Relaxed structures from a DFT study of a neutral Al atom on Ga's site in H-covered GaN(0001)-2×2 with N adatoms

They can include metastable forms and reference structures, such as a clean host or a free molecule. Learned potentials proposed many of the starting structures, and made any amorphous part.

A slab (AlB3F9Ga59H15N63), relaxed in r2SCAN+rVV10 with the first 45 atoms held:
150
Lattice="11.0051 0 0 -5.5026 9.5307 0 0 0 27.5" pbc="T T F"
F 0.544 0.077 6
F 2.546 1.078 6
F 7.915 2.021 6
F 6.047 3.254 6
F 8.049 4.255 6
F 2.412 5.198 6
F 0.545 6.431 6
F 2.546 7.432 6
F -3.091 8.375 6
B 1.834 0 6.457
B 7.337 3.177 6.457
B 1.834 6.354 6.457
H 7.337 0 6.987
H -0.917 1.588 6.987
H 4.586 1.588 6.987
H 1.834 3.177 6.987
H -0.917 4.765 6.987
H 4.585 4.765 6.987
H -3.668 6.354 6.987
H -0.917 7.942 6.987
H 4.585 7.942 6.987
N 1.834 0 7.997
N 7.337 0 7.997
N -0.917 1.588 7.997
N 4.586 1.588 7.997
N 1.834 3.177 7.997
N 7.337 3.177 7.997
N -0.917 4.765 7.997
N 4.585 4.765 7.997
N -3.668 6.354 7.997
N 1.834 6.354 7.997
N -0.917 7.942 7.997
N 4.585 7.942 7.997
Ga 3.668 0 8.635
Ga 9.171 0 8.635
Ga 0.917 1.588 8.635
Ga 6.42 1.588 8.635
Ga -1.834 3.177 8.635
Ga 3.668 3.177 8.635
Ga 0.917 4.765 8.635
Ga 6.42 4.765 8.635
Ga -1.834 6.354 8.635
Ga 3.668 6.354 8.635
Ga -4.585 7.942 8.635
Ga 0.917 7.942 8.635
N 3.675 0 10.576
N 9.171 0 10.568
N 0.914 1.594 10.584
N 6.417 1.583 10.576
N -1.828 3.177 10.576
N 3.668 3.177 10.568
N 0.914 4.76 10.576
N 6.416 4.771 10.584
N -1.834 6.354 10.568
N 3.675 6.354 10.576
N 0.914 7.948 10.584
N 6.417 7.936 10.576
Ga 7.338 0.004 11.231
Ga 4.586 1.587 11.225
Ga 10.084 1.59 11.231
Ga 1.835 3.181 11.231
Ga 7.339 3.173 11.215
Ga -0.916 4.764 11.225
Ga 4.581 4.766 11.231
Ga 1.837 6.35 11.215
Ga -3.667 6.358 11.232
Ga -0.921 7.943 11.231
Ga 4.586 7.941 11.225
Ga -3.666 9.526 11.215
N 7.344 0.009 13.173
N 4.585 1.589 13.161
N 10.076 1.587 13.172
N 1.841 3.186 13.172
N 7.342 3.167 13.164
N -0.918 4.766 13.161
N 4.574 4.764 13.173
N 1.84 6.344 13.164
N -3.662 6.363 13.173
N -0.929 7.941 13.173
N 4.585 7.943 13.161
N -3.663 9.521 13.164
Ga 3.673 0.012 13.825
Ga 0.918 1.587 13.778
Ga 6.407 1.59 13.826
Ga -1.829 3.188 13.826
Ga 3.675 3.165 13.83
Ga 0.905 4.766 13.826
Ga 6.421 4.764 13.779
Ga -1.827 6.342 13.831
Ga 3.673 6.365 13.826
Ga 0.918 7.94 13.779
Ga 6.407 7.944 13.826
Ga 3.675 9.519 13.83
N 0.917 1.588 15.692
N 6.42 4.765 15.693
N 0.917 7.942 15.693
N 3.681 0.023 15.779
N 6.394 1.588 15.779
N -1.821 3.2 15.779
N 3.682 3.154 15.782
N 0.891 4.765 15.779
N -1.821 6.331 15.782
N 3.681 6.376 15.779
N 6.394 7.943 15.779
N 3.682 9.508 15.782
Ga 1.826 0.014 16.365
Ga -0.9 1.589 16.365
Ga 1.825 3.162 16.365
Ga 7.327 3.194 16.367
Ga 4.606 4.765 16.366
Ga 7.326 6.336 16.366
Ga 1.824 6.371 16.367
Ga -0.897 7.943 16.366
Ga 1.824 9.513 16.366
Ga 4.587 1.588 16.526
Ga -0.917 4.766 16.527
Ga 4.585 7.941 16.527
N 1.797 0.065 18.272
N -0.843 1.589 18.271
N 1.797 3.112 18.272
N 7.321 3.215 18.267
N 4.626 4.76 18.267
N 7.311 6.321 18.267
N 1.809 6.386 18.267
N -0.876 7.948 18.267
N 1.818 9.492 18.267
N 4.587 1.588 18.704
N -0.917 4.766 18.703
N 4.585 7.941 18.703
Al 0.917 1.588 18.918
Ga 9.097 0.148 19.036
Ga 6.59 1.588 19.036
Ga 9.096 3.029 19.037
Ga 3.578 3.315 19.036
Ga 1.083 4.756 19.037
Ga 6.42 4.765 19.005
Ga 3.583 6.206 19.036
Ga -1.919 6.501 19.035
Ga 0.917 7.942 19.005
Ga -4.42 7.952 19.037
Ga -1.925 9.392 19.038
N 8.259 1.589 20.245
N 2.748 4.761 20.245
N -2.754 7.947 20.245
H 0.92 1.589 20.542
H 6.42 4.765 20.58
H 0.917 7.942 20.58
H 8.272 1.589 21.261
H 2.742 4.75 21.261
H -2.76 7.958 21.261

A slab (AlB3F9Ga59H15N63), relaxed in r2SCAN+rVV10 with the first 45 atoms held:
150
Lattice="11.0051 0 0 -5.5026 9.5307 0 0 0 27.5" pbc="T T F"
F 0.544 0.077 6
F 2.546 1.078 6
F 7.915 2.021 6
F 6.047 3.254 6
F 8.049 4.255 6
F 2.412 5.198 6
F 0.545 6.431 6
F 2.546 7.432 6
F -3.091 8.375 6
B 1.834 0 6.457
B 7.337 3.177 6.457
B 1.834 6.354 6.457
H 7.337 0 6.987
H -0.917 1.588 6.987
H 4.586 1.588 6.987
H 1.834 3.177 6.987
H -0.917 4.765 6.987
H 4.585 4.765 6.987
H -3.668 6.354 6.987
H -0.917 7.942 6.987
H 4.585 7.942 6.987
N 1.834 0 7.997
N 7.337 0 7.997
N -0.917 1.588 7.997
N 4.586 1.588 7.997
N 1.834 3.177 7.997
N 7.337 3.177 7.997
N -0.917 4.765 7.997
N 4.585 4.765 7.997
N -3.668 6.354 7.997
N 1.834 6.354 7.997
N -0.917 7.942 7.997
N 4.585 7.942 7.997
Ga 3.668 0 8.635
Ga 9.171 0 8.635
Ga 0.917 1.588 8.635
Ga 6.42 1.588 8.635
Ga -1.834 3.177 8.635
Ga 3.668 3.177 8.635
Ga 0.917 4.765 8.635
Ga 6.42 4.765 8.635
Ga -1.834 6.354 8.635
Ga 3.668 6.354 8.635
Ga -4.585 7.942 8.635
Ga 0.917 7.942 8.635
N 3.675 0 10.576
N 9.171 0 10.568
N 0.913 1.593 10.584
N 6.417 1.582 10.576
N -1.827 3.177 10.576
N 3.668 3.177 10.568
N 0.914 4.76 10.576
N 6.417 4.771 10.584
N -1.834 6.354 10.568
N 3.675 6.354 10.576
N 0.914 7.948 10.584
N 6.416 7.936 10.576
Ga 7.338 0.004 11.232
Ga 4.587 1.586 11.223
Ga 10.083 1.589 11.231
Ga 1.835 3.181 11.23
Ga 7.339 3.172 11.215
Ga -0.916 4.764 11.225
Ga 4.581 4.767 11.23
Ga 1.837 6.35 11.215
Ga -3.667 6.358 11.231
Ga -0.921 7.943 11.232
Ga 4.586 7.941 11.225
Ga -3.666 9.526 11.215
N 7.343 0.009 13.174
N 4.586 1.588 13.159
N 10.076 1.586 13.173
N 1.84 3.186 13.171
N 7.342 3.167 13.164
N -0.918 4.767 13.162
N 4.575 4.765 13.171
N 1.84 6.344 13.165
N -3.661 6.363 13.173
N -0.928 7.941 13.174
N 4.585 7.943 13.162
N -3.662 9.521 13.164
Ga 3.674 0.013 13.826
Ga 0.918 1.587 13.777
Ga 6.406 1.59 13.826
Ga -1.829 3.188 13.826
Ga 3.675 3.165 13.823
Ga 0.905 4.766 13.826
Ga 6.421 4.764 13.777
Ga -1.827 6.342 13.832
Ga 3.674 6.365 13.826
Ga 0.918 7.94 13.78
Ga 6.407 7.943 13.826
Ga 3.675 9.518 13.832
N 0.916 1.587 15.692
N 6.421 4.765 15.692
N 0.918 7.941 15.695
N 3.682 0.025 15.78
N 6.391 1.589 15.78
N -1.82 3.199 15.779
N 3.681 3.154 15.769
N 0.892 4.764 15.78
N -1.82 6.332 15.785
N 3.682 6.375 15.78
N 6.393 7.941 15.779
N 3.68 9.507 15.785
Ga 1.824 0.016 16.364
Ga -0.897 1.588 16.367
Ga 1.827 3.157 16.361
Ga 7.328 3.194 16.364
Ga 4.607 4.762 16.361
Ga 7.327 6.336 16.367
Ga 1.825 6.37 16.369
Ga -0.896 7.945 16.368
Ga 1.821 9.514 16.368
Ga 4.582 1.595 16.526
Ga -0.916 4.764 16.527
Ga 4.586 7.94 16.526
N 1.81 0.036 18.264
N -0.868 1.589 18.269
N 1.856 3.133 18.261
N 7.317 3.216 18.264
N 4.612 4.725 18.261
N 7.312 6.312 18.269
N 1.814 6.389 18.272
N -0.874 7.951 18.27
N 1.805 9.497 18.27
N 4.556 1.639 18.721
N -0.91 4.763 18.707
N 4.584 7.935 18.707
Ga 9.084 0.146 19.036
Ga 0.927 1.595 18.997
Ga 6.571 1.596 19.034
Ga 9.087 3.032 19.037
Al 3.57 3.347 19.012
Ga 1.096 4.752 19.031
Ga 6.409 4.76 18.997
Ga 3.59 6.192 19.031
Ga -1.917 6.503 19.036
Ga -4.418 7.943 19.037
Ga 0.918 7.941 19.009
Ga -1.917 9.403 19.034
N 8.249 1.592 20.249
N 2.781 4.714 20.233
N -2.751 7.949 20.249
H 0.931 1.606 20.574
H 6.398 4.762 20.574
H 0.919 7.939 20.585
H 2.757 4.755 21.247
H 8.252 1.592 21.265
H -2.753 7.946 21.265

A slab (AlB3F9Ga59H15N63), relaxed in r2SCAN+rVV10 with the first 45 atoms held:
150
Lattice="11.0051 0 0 -5.5026 9.5307 0 0 0 27.5" pbc="T T F"
F 0.544 0.077 6
F 2.546 1.078 6
F 7.915 2.021 6
F 6.047 3.254 6
F 8.049 4.255 6
F 2.412 5.198 6
F 0.545 6.431 6
F 2.546 7.432 6
F -3.091 8.375 6
B 1.834 0 6.457
B 7.337 3.177 6.457
B 1.834 6.354 6.457
H 7.337 0 6.987
H -0.917 1.588 6.987
H 4.586 1.588 6.987
H 1.834 3.177 6.987
H -0.917 4.765 6.987
H 4.585 4.765 6.987
H -3.668 6.354 6.987
H -0.917 7.942 6.987
H 4.585 7.942 6.987
N 1.834 0 7.997
N 7.337 0 7.997
N -0.917 1.588 7.997
N 4.586 1.588 7.997
N 1.834 3.177 7.997
N 7.337 3.177 7.997
N -0.917 4.765 7.997
N 4.585 4.765 7.997
N -3.668 6.354 7.997
N 1.834 6.354 7.997
N -0.917 7.942 7.997
N 4.585 7.942 7.997
Ga 3.668 0 8.635
Ga 9.171 0 8.635
Ga 0.917 1.588 8.635
Ga 6.42 1.588 8.635
Ga -1.834 3.177 8.635
Ga 3.668 3.177 8.635
Ga 0.917 4.765 8.635
Ga 6.42 4.765 8.635
Ga -1.834 6.354 8.635
Ga 3.668 6.354 8.635
Ga -4.585 7.942 8.635
Ga 0.917 7.942 8.635
N 3.675 0 10.575
N 9.17 0 10.568
N 0.914 1.594 10.584
N 6.417 1.582 10.575
N -1.828 3.177 10.576
N 3.669 3.177 10.567
N 0.914 4.759 10.576
N 6.416 4.77 10.584
N -1.834 6.354 10.568
N 3.676 6.353 10.576
N 0.913 7.948 10.584
N 6.417 7.937 10.576
Ga 7.337 0.005 11.232
Ga 4.586 1.587 11.224
Ga 10.084 1.59 11.23
Ga 1.837 3.181 11.232
Ga 7.338 3.171 11.216
Ga -0.916 4.764 11.224
Ga 4.581 4.765 11.232
Ga 1.837 6.35 11.214
Ga -3.667 6.358 11.23
Ga -0.922 7.945 11.232
Ga 4.586 7.941 11.224
Ga -3.664 9.527 11.216
N 7.342 0.011 13.175
N 4.585 1.589 13.158
N 10.076 1.587 13.171
N 1.844 3.186 13.175
N 7.341 3.165 13.166
N -0.917 4.766 13.161
N 4.573 4.762 13.175
N 1.84 6.344 13.162
N -3.661 6.363 13.171
N -0.93 7.943 13.175
N 4.585 7.943 13.161
N -3.66 9.521 13.166
Ga 3.675 0.014 13.833
Ga 0.917 1.587 13.776
Ga 6.404 1.59 13.833
Ga -1.829 3.188 13.824
Ga 3.677 3.162 13.838
Ga 0.905 4.767 13.824
Ga 6.421 4.764 13.776
Ga -1.827 6.342 13.829
Ga 3.673 6.365 13.824
Ga 0.918 7.94 13.776
Ga 6.408 7.944 13.824
Ga 3.675 9.519 13.829
N 0.916 1.588 15.689
N 6.421 4.766 15.689
N 0.918 7.94 15.689
N 3.702 0.059 15.791
N 6.352 1.588 15.791
N 3.703 3.118 15.794
N -1.825 3.198 15.776
N 0.894 4.762 15.776
N -1.82 6.335 15.779
N 3.682 6.372 15.776
N 6.397 7.945 15.776
N 3.677 9.509 15.779
Ga 1.831 0.021 16.36
Ga -0.897 1.589 16.364
Ga 1.831 3.155 16.359
Ga 7.32 3.19 16.36
Ga 4.606 4.757 16.359
Ga 7.327 6.337 16.364
Ga 1.825 6.37 16.365
Ga -0.897 7.95 16.359
Ga 1.817 9.517 16.359
Al 4.586 1.588 16.501
Ga -0.917 4.765 16.522
Ga 4.586 7.942 16.521
N 1.808 0.038 18.26
N -0.875 1.588 18.266
N 1.808 3.138 18.26
N 7.317 3.218 18.26
N 4.632 4.769 18.26
N 7.315 6.317 18.266
N 1.813 6.39 18.266
N -0.871 7.939 18.26
N 1.814 9.489 18.26
N 4.586 1.588 18.615
N -0.917 4.765 18.706
N 4.586 7.942 18.706
Ga 9.086 0.144 19.034
Ga 0.916 1.588 19.002
Ga 6.582 1.588 19.012
Ga 9.086 3.033 19.034
Ga 3.587 3.317 19.011
Ga 1.085 4.763 19.034
Ga 6.42 4.766 19.002
Ga 3.586 6.208 19.034
Ga -1.916 6.499 19.033
Ga -4.418 7.944 19.034
Ga 0.918 7.941 19.002
Ga -1.916 9.389 19.012
N 8.245 1.588 20.243
N 2.756 4.757 20.243
N -2.747 7.95 20.243
H 0.92 1.588 20.577
H 6.418 4.763 20.577
H 0.916 7.945 20.577
H 8.239 1.588 21.259
H 2.758 4.752 21.259
H -2.744 7.955 21.259

A slab (AlB3F9Ga59H15N63), relaxed in r2SCAN+rVV10 with the first 45 atoms held:
150
Lattice="11.0051 0 0 -5.5026 9.5307 0 0 0 27.5" pbc="T T F"
F 0.544 0.077 6
F 2.546 1.078 6
F 7.915 2.021 6
F 6.047 3.254 6
F 8.049 4.255 6
F 2.412 5.198 6
F 0.545 6.431 6
F 2.546 7.432 6
F -3.091 8.375 6
B 1.834 0 6.457
B 7.337 3.177 6.457
B 1.834 6.354 6.457
H 7.337 0 6.987
H -0.917 1.588 6.987
H 4.586 1.588 6.987
H 1.834 3.177 6.987
H -0.917 4.765 6.987
H 4.585 4.765 6.987
H -3.668 6.354 6.987
H -0.917 7.942 6.987
H 4.585 7.942 6.987
N 1.834 0 7.997
N 7.337 0 7.997
N -0.917 1.588 7.997
N 4.586 1.588 7.997
N 1.834 3.177 7.997
N 7.337 3.177 7.997
N -0.917 4.765 7.997
N 4.585 4.765 7.997
N -3.668 6.354 7.997
N 1.834 6.354 7.997
N -0.917 7.942 7.997
N 4.585 7.942 7.997
Ga 3.668 0 8.635
Ga 9.171 0 8.635
Ga 0.917 1.588 8.635
Ga 6.42 1.588 8.635
Ga -1.834 3.177 8.635
Ga 3.668 3.177 8.635
Ga 0.917 4.765 8.635
Ga 6.42 4.765 8.635
Ga -1.834 6.354 8.635
Ga 3.668 6.354 8.635
Ga -4.585 7.942 8.635
Ga 0.917 7.942 8.635
N 3.674 0 10.576
N 9.171 0 10.568
N 0.914 1.594 10.583
N 6.416 1.582 10.576
N -1.827 3.177 10.576
N 3.669 3.177 10.567
N 0.914 4.76 10.575
N 6.416 4.771 10.584
N -1.834 6.353 10.568
N 3.675 6.354 10.576
N 0.914 7.947 10.584
N 6.417 7.937 10.576
Ga 7.338 0.004 11.231
Ga 4.586 1.588 11.225
Ga 10.085 1.59 11.233
Ga 1.835 3.181 11.229
Ga 7.339 3.172 11.214
Ga -0.915 4.764 11.225
Ga 4.581 4.766 11.232
Ga 1.836 6.349 11.215
Ga -3.667 6.358 11.231
Ga -0.922 7.943 11.23
Ga 4.586 7.941 11.224
Ga -3.667 9.528 11.216
N 7.344 0.009 13.173
N 4.583 1.591 13.163
N 10.079 1.587 13.175
N 1.841 3.186 13.167
N 7.342 3.167 13.162
N -0.915 4.766 13.163
N 4.573 4.762 13.174
N 1.839 6.342 13.165
N -3.661 6.363 13.173
N -0.929 7.941 13.171
N 4.585 7.943 13.16
N -3.664 9.523 13.166
Ga 3.673 0.011 13.824
Ga 0.92 1.59 13.786
Ga 6.406 1.59 13.825
Ga -1.829 3.188 13.825
Ga 3.671 3.165 13.834
Ga 0.907 4.763 13.829
Ga 6.42 4.763 13.777
Ga -1.826 6.341 13.829
Ga 3.674 6.366 13.824
Ga 0.918 7.94 13.777
Ga 6.407 7.944 13.825
Ga 3.676 9.519 13.83
N 0.94 1.628 15.706
N 6.415 4.763 15.691
N 0.919 7.937 15.691
N 3.681 0.02 15.776
N 6.387 1.59 15.777
N -1.823 3.198 15.776
N 3.637 3.156 15.789
N 0.915 4.728 15.786
N -1.817 6.326 15.78
N 3.682 6.377 15.775
N 6.395 7.947 15.777
N 3.685 9.512 15.78
Ga 1.823 0.027 16.363
Ga -0.888 1.592 16.363
Al 1.825 3.162 16.351
Ga 7.326 3.194 16.364
Ga 4.598 4.76 16.36
Ga 7.327 6.336 16.363
Ga 1.823 6.361 16.36
Ga -0.897 7.941 16.364
Ga 1.823 9.513 16.363
Ga 4.576 1.593 16.518
Ga -0.908 4.758 16.518
Ga 4.586 7.941 16.523
N 1.813 3.141 18.2
N 1.809 0.037 18.265
N -0.872 1.586 18.265
N 7.313 3.213 18.265
N 4.629 4.762 18.26
N 7.314 6.314 18.263
N 1.809 6.39 18.261
N -0.874 7.94 18.264
N 1.811 9.491 18.263
N 4.581 1.586 18.699
N -0.917 4.76 18.698
N 4.583 7.938 18.705
Ga 9.087 0.142 19.033
Ga 0.926 1.603 18.985
Ga 6.583 1.587 19.031
Ga 9.086 3.03 19.032
Ga 3.574 3.315 19.012
Ga 1.083 4.753 19.013
Ga 6.417 4.764 19.002
Ga 3.581 6.203 19.029
Ga -1.917 6.495 19.031
Ga -4.42 7.941 19.033
Ga 0.917 7.939 19.002
Ga -1.92 9.384 19.032
N 8.252 1.586 20.247
N 2.739 4.745 20.231
N -2.752 7.94 20.247
H 0.945 1.637 20.561
H 6.416 4.766 20.578
H 0.92 7.94 20.578
H 2.733 4.733 21.246
H 8.252 1.587 21.263
H -2.752 7.94 21.263

A slab (AlB3F9Ga59H15N63), relaxed in r2SCAN+rVV10 with the first 45 atoms held:
150
Lattice="11.0051 0 0 -5.5026 9.5307 0 0 0 27.5" pbc="T T F"
F 0.544 0.077 6
F 2.546 1.078 6
F 7.915 2.021 6
F 6.047 3.254 6
F 8.049 4.255 6
F 2.412 5.198 6
F 0.545 6.431 6
F 2.546 7.432 6
F -3.091 8.375 6
B 1.834 0 6.457
B 7.337 3.177 6.457
B 1.834 6.354 6.457
H 7.337 0 6.987
H -0.917 1.588 6.987
H 4.586 1.588 6.987
H 1.834 3.177 6.987
H -0.917 4.765 6.987
H 4.585 4.765 6.987
H -3.668 6.354 6.987
H -0.917 7.942 6.987
H 4.585 7.942 6.987
N 1.834 0 7.997
N 7.337 0 7.997
N -0.917 1.588 7.997
N 4.586 1.588 7.997
N 1.834 3.177 7.997
N 7.337 3.177 7.997
N -0.917 4.765 7.997
N 4.585 4.765 7.997
N -3.668 6.354 7.997
N 1.834 6.354 7.997
N -0.917 7.942 7.997
N 4.585 7.942 7.997
Ga 3.668 0 8.635
Ga 9.171 0 8.635
Ga 0.917 1.588 8.635
Ga 6.42 1.588 8.635
Ga -1.834 3.177 8.635
Ga 3.668 3.177 8.635
Ga 0.917 4.765 8.635
Ga 6.42 4.765 8.635
Ga -1.834 6.354 8.635
Ga 3.668 6.354 8.635
Ga -4.585 7.942 8.635
Ga 0.917 7.942 8.635
N 3.676 0.003 10.577
N 9.171 0 10.567
N 0.915 1.596 10.585
N 6.414 1.583 10.577
N -1.828 3.177 10.575
N 3.668 3.177 10.564
N 0.916 4.757 10.577
N 6.414 4.77 10.585
N -1.834 6.354 10.567
N 3.676 6.351 10.577
N 0.914 7.948 10.582
N 6.417 7.936 10.575
Ga 7.337 0.005 11.23
Ga 4.584 1.591 11.231
Ga 10.085 1.59 11.23
Ga 1.839 3.181 11.237
Ga 7.339 3.172 11.213
Ga -0.915 4.764 11.223
Ga 4.579 4.763 11.237
Ga 1.837 6.35 11.213
Ga -3.668 6.357 11.23
Ga -0.922 7.944 11.23
Ga 4.586 7.94 11.223
Ga -3.666 9.526 11.213
N 7.34 0.013 13.171
N 4.562 1.629 13.173
N 10.082 1.588 13.17
N 1.885 3.185 13.184
N 7.344 3.167 13.16
N 4.553 4.726 13.184
N -0.912 4.765 13.159
N 1.839 6.345 13.16
N -3.665 6.359 13.17
N -0.93 7.947 13.171
N 4.583 7.938 13.159
N -3.663 9.52 13.16
Ga 3.674 0.022 13.821
Ga 0.926 1.591 13.774
Ga 6.398 1.594 13.821
Ga -1.828 3.188 13.822
Al 3.674 3.167 13.816
Ga 0.913 4.762 13.82
Ga 6.413 4.759 13.774
Ga -1.827 6.342 13.827
Ga 3.674 6.356 13.82
Ga 0.918 7.941 13.775
Ga 6.407 7.943 13.822
Ga 3.675 9.518 13.827
N 0.918 1.587 15.687
N 3.683 3.151 15.718
N 6.421 4.764 15.687
N 0.917 7.942 15.689
N 3.681 0.022 15.773
N 6.395 1.588 15.773
N -1.82 3.198 15.774
N 0.892 4.765 15.772
N -1.82 6.33 15.777
N 3.681 6.375 15.772
N 6.394 7.941 15.774
N 3.682 9.507 15.777
Ga 1.834 3.159 16.347
Ga 4.602 4.757 16.348
Ga 1.824 0.016 16.36
Ga -0.895 1.588 16.361
Ga 7.328 3.194 16.36
Ga 7.326 6.334 16.361
Ga 1.824 6.37 16.359
Ga -0.897 7.943 16.361
Ga 1.824 9.513 16.361
Ga 4.582 1.595 16.505
Ga -0.915 4.764 16.518
Ga 4.586 7.939 16.517
N 1.818 3.137 18.249
N 4.627 4.759 18.249
N 1.812 0.036 18.261
N -0.872 1.587 18.262
N 7.316 3.214 18.261
N 7.315 6.313 18.262
N 1.813 6.391 18.26
N -0.872 7.941 18.262
N 1.813 9.491 18.262
N 4.585 1.589 18.695
N -0.915 4.763 18.701
N 4.586 7.939 18.702
Ga 9.089 0.142 19.031
Ga 0.921 1.591 18.994
Ga 6.586 1.587 19.028
Ga 9.089 3.031 19.032
Ga 3.587 3.318 19.027
Ga 1.087 4.762 19.025
Ga 6.416 4.763 18.995
Ga 3.587 6.205 19.025
Ga -1.917 6.496 19.03
Ga -4.418 7.94 19.032
Ga 0.918 7.94 19
Ga -1.917 9.386 19.028
N 8.254 1.587 20.244
N 2.754 4.759 20.239
N -2.751 7.941 20.244
H 0.926 1.601 20.57
H 6.405 4.764 20.571
H 0.918 7.94 20.576
H 8.253 1.587 21.26
H 2.754 4.759 21.255
H -2.751 7.942 21.26

A slab (AlB3F9Ga59H15N63), relaxed in r2SCAN+rVV10 with the first 45 atoms held:
150
Lattice="11.0051 0 0 -5.5026 9.5307 0 0 0 27.5" pbc="T T F"
F 0.544 0.077 6
F 2.546 1.078 6
F 7.915 2.021 6
F 6.047 3.254 6
F 8.049 4.255 6
F 2.412 5.198 6
F 0.545 6.431 6
F 2.546 7.432 6
F -3.091 8.375 6
B 1.834 0 6.457
B 7.337 3.177 6.457
B 1.834 6.354 6.457
H 7.337 0 6.987
H -0.917 1.588 6.987
H 4.586 1.588 6.987
H 1.834 3.177 6.987
H -0.917 4.765 6.987
H 4.585 4.765 6.987
H -3.668 6.354 6.987
H -0.917 7.942 6.987
H 4.585 7.942 6.987
N 1.834 0 7.997
N 7.337 0 7.997
N -0.917 1.588 7.997
N 4.586 1.588 7.997
N 1.834 3.177 7.997
N 7.337 3.177 7.997
N -0.917 4.765 7.997
N 4.585 4.765 7.997
N -3.668 6.354 7.997
N 1.834 6.354 7.997
N -0.917 7.942 7.997
N 4.585 7.942 7.997
Ga 3.668 0 8.635
Ga 9.171 0 8.635
Ga 0.917 1.588 8.635
Ga 6.42 1.588 8.635
Ga -1.834 3.177 8.635
Ga 3.668 3.177 8.635
Ga 0.917 4.765 8.635
Ga 6.42 4.765 8.635
Ga -1.834 6.354 8.635
Ga 3.668 6.354 8.635
Ga -4.585 7.942 8.635
Ga 0.917 7.942 8.635
N 3.672 0 10.577
N 9.173 0.002 10.569
N 0.914 1.594 10.579
N 6.417 1.582 10.575
N -1.826 3.175 10.577
N 3.666 3.177 10.569
N 0.915 4.757 10.577
N 6.416 4.771 10.583
N -1.834 6.354 10.567
N 3.675 6.354 10.575
N 0.914 7.948 10.583
N 6.418 7.939 10.577
Ga 1.834 0 11.221
Ga 7.339 0.004 11.23
Ga -0.917 1.59 11.237
Ga 4.586 1.587 11.223
Ga 1.833 3.177 11.237
Ga 7.34 3.172 11.214
Ga -0.916 4.764 11.223
Ga 4.58 4.766 11.23
Ga 1.837 6.348 11.213
Ga -3.667 6.359 11.23
Ga -0.922 7.944 11.23
Ga 4.586 7.941 11.223
N 1.816 0.031 13.176
N 7.35 0.01 13.17
N -0.882 1.587 13.184
N 4.586 1.589 13.158
N 1.818 3.146 13.184
N 7.348 3.166 13.162
N -0.918 4.767 13.158
N 4.57 4.76 13.17
N 1.838 6.338 13.162
N -3.663 6.369 13.17
N -0.933 7.945 13.17
N 4.584 7.942 13.158
Ga 3.665 0.016 13.82
Al 0.918 1.587 13.772
Ga 6.408 1.59 13.822
Ga -1.821 3.183 13.82
Ga 3.666 3.16 13.825
Ga 0.905 4.757 13.82
Ga 6.421 4.764 13.774
Ga -1.828 6.342 13.827
Ga 3.673 6.365 13.822
Ga 0.918 7.94 13.775
Ga 6.407 7.954 13.82
Ga 3.684 9.524 13.825
N 0.917 1.588 15.637
N 6.42 4.765 15.688
N 0.917 7.942 15.688
N 3.681 0.023 15.772
N 6.394 1.588 15.774
N -1.82 3.199 15.772
N 3.681 3.153 15.775
N 0.891 4.764 15.772
N -1.821 6.331 15.777
N 3.681 6.376 15.774
N 6.394 7.943 15.772
N 3.682 9.508 15.775
Ga 1.82 0.025 16.35
Ga -0.888 1.589 16.35
Ga 1.819 3.152 16.35
Ga 7.328 3.194 16.36
Ga 4.605 4.764 16.359
Ga 7.326 6.337 16.359
Ga 1.824 6.37 16.36
Ga -0.897 7.944 16.359
Ga 1.825 9.513 16.359
Ga 4.586 1.588 16.517
Ga -0.917 4.765 16.518
Ga 4.586 7.941 16.517
N 1.811 0.041 18.252
N -0.87 1.589 18.252
N 1.81 3.136 18.252
N 7.315 3.215 18.261
N 4.63 4.765 18.261
N 7.314 6.316 18.26
N 1.812 6.392 18.261
N -0.873 7.943 18.26
N 1.812 9.492 18.261
N 4.586 1.588 18.699
N -0.917 4.765 18.699
N 4.585 7.942 18.699
Ga 9.09 0.145 19.025
Ga 0.917 1.588 18.997
Ga 6.588 1.588 19.029
Ga 9.09 3.032 19.025
Ga 3.583 3.319 19.025
Ga 1.083 4.763 19.025
Ga 6.42 4.765 19
Ga 3.584 6.208 19.029
Ga -1.918 6.499 19.028
Ga -4.419 7.944 19.026
Ga 0.917 7.942 19
Ga -1.919 9.388 19.026
N 8.26 1.588 20.24
N 2.748 4.76 20.24
N -2.754 7.947 20.24
H 0.917 1.588 20.572
H 6.42 4.765 20.575
H 0.917 7.942 20.575
H 8.264 1.588 21.256
H 2.746 4.756 21.256
H -2.756 7.951 21.256
